Relaxed structures from a DFT study of the aqueous cleavage of the Si-O bond of Si(OH)3-OSn(OH)3 (a cluster model of a silicate of Sn) by OH⁻; 3 further explicit waters

They can include metastable forms and fragments. Learned potentials proposed many of the starting structures.

The reactants' complex (13 H, 11 O, 1 Si and 1 Sn atoms, charge -1, singlet), relaxed in B3LYP-D4 in a continuum of water:
26
pbc="F F F"
O -1.445 -2.949 1.578
Sn -0.394 -1.401 0.832
O -0.662 -0.252 2.523
O -0.17 -2.442 -0.938
O -1.404 -0.012 -0.204
Si -1.14 1.357 -1.02
O -2.23 1.512 -2.245
O 0.351 1.379 -1.71
O -1.273 2.679 -0.065
O 1.617 -1.227 1.065
O 0.262 2.265 2.125
O 1.061 -0.964 -2.775
O 2.293 1.368 0.397
H -1.745 -2.743 2.478
H -0.241 -0.666 3.292
H 0.23 -3.313 -0.792
H -3.168 1.395 -2.033
H 0.636 0.538 -2.168
H -0.756 2.626 0.785
H 2.076 -1.776 0.407
H -0.082 1.359 2.351
H 1.081 2.069 1.615
H 0.61 -1.579 -2.126
H 0.637 -1.135 -3.629
H 1.731 1.48 -0.398
H 2.126 0.43 0.657

The products' complex (13 H, 11 O, 1 Si and 1 Sn atoms, charge -1, singlet), relaxed in B3LYP-D4 in a continuum of water:
26
pbc="F F F"
O 2.225 -1.837 0.405
Sn 1.532 -0.441 -0.947
O 0.778 1.112 -2.081
O 3.119 -0.592 -2.177
O -0.083 -1.613 -1.33
Si -2.016 1.992 0.163
O -2.777 0.794 0.97
O -0.625 2.47 0.878
O -1.736 1.583 -1.395
O 1.484 0.896 0.574
O -1.588 -1.595 0.97
O 0.658 -1.746 2.603
O -3.101 3.224 0.253
H 2.25 -2.724 0.012
H 0.843 0.918 -3.029
H 3.736 -1.265 -1.846
H -2.333 -0.101 0.989
H 0.18 1.885 0.771
H -0.789 1.43 -1.689
H 1.694 0.469 1.42
H -1.102 -1.644 0.11
H -0.634 -1.202 -2.016
H 0.75 -2.565 3.112
H -0.868 -1.655 1.641
H 1.277 -1.845 1.829
H -2.873 4.053 -0.191

An intermediate (13 H, 11 O, 1 Si and 1 Sn atoms, charge -1, singlet), relaxed in B3LYP-D4 in a continuum of water:
26
pbc="F F F"
O -1.619 -2.22 -1.188
Sn -1.761 -0.254 -0.865
O -0.405 0.978 -1.753
O -3.236 -0.014 -2.249
O -0.211 -0.467 0.618
Si 1.498 -1.218 0.534
O 1.669 -0.648 2.109
O 3.082 -1.95 0.592
O 1.887 -0.281 -0.798
O -2.919 0.647 0.496
O 0.223 3.109 -0.173
O 0.686 -2.677 0.232
O -0.721 1.825 2.037
H -0.83 -2.55 -0.696
H -0.65 1.21 -2.664
H -3.116 -0.63 -2.989
H 2.55 -0.829 2.466
H 3.445 -2.162 -0.278
H 1.189 3.189 -0.185
H -2.377 1.026 1.213
H -0.257 2.046 2.857
H 0.02 2.363 -0.794
H -0.259 0.29 1.248
H 1.29 -3.419 0.086
H 1.151 0.237 -1.187
H -0.328 2.4 1.331

An intermediate (13 H, 11 O, 1 Si and 1 Sn atoms, charge -1, singlet), relaxed in B3LYP-D4 in a continuum of water:
26
pbc="F F F"
O -2.188 1.321 -0.414
Sn -1.183 0.734 1.23
O 0.06 2.562 0.863
O -2.354 -0.871 1.577
O 0.499 -0.271 0.982
Si 1.645 -0.398 -0.212
O 1.335 -2.142 -0.339
O 2.013 1.405 -0.19
O 1.171 -0.202 -1.836
O -1.543 1.639 2.976
O -1.55 -0.59 -2.327
O 3.257 -0.635 0.245
O -1.352 -2.654 -0.405
H -1.855 2.176 -0.733
H 0.942 2.178 0.436
H -2.068 -1.581 0.957
H 1.743 -2.553 -1.114
H 2.831 1.6 0.288
H 1.337 0.699 -2.151
H -2.123 1.086 3.526
H -1.88 0.107 -1.714
H -0.572 -0.501 -2.248
H 3.469 -1.571 0.371
H 0.313 3.018 1.683
H -1.577 -2.029 -1.13
H -0.371 -2.525 -0.32
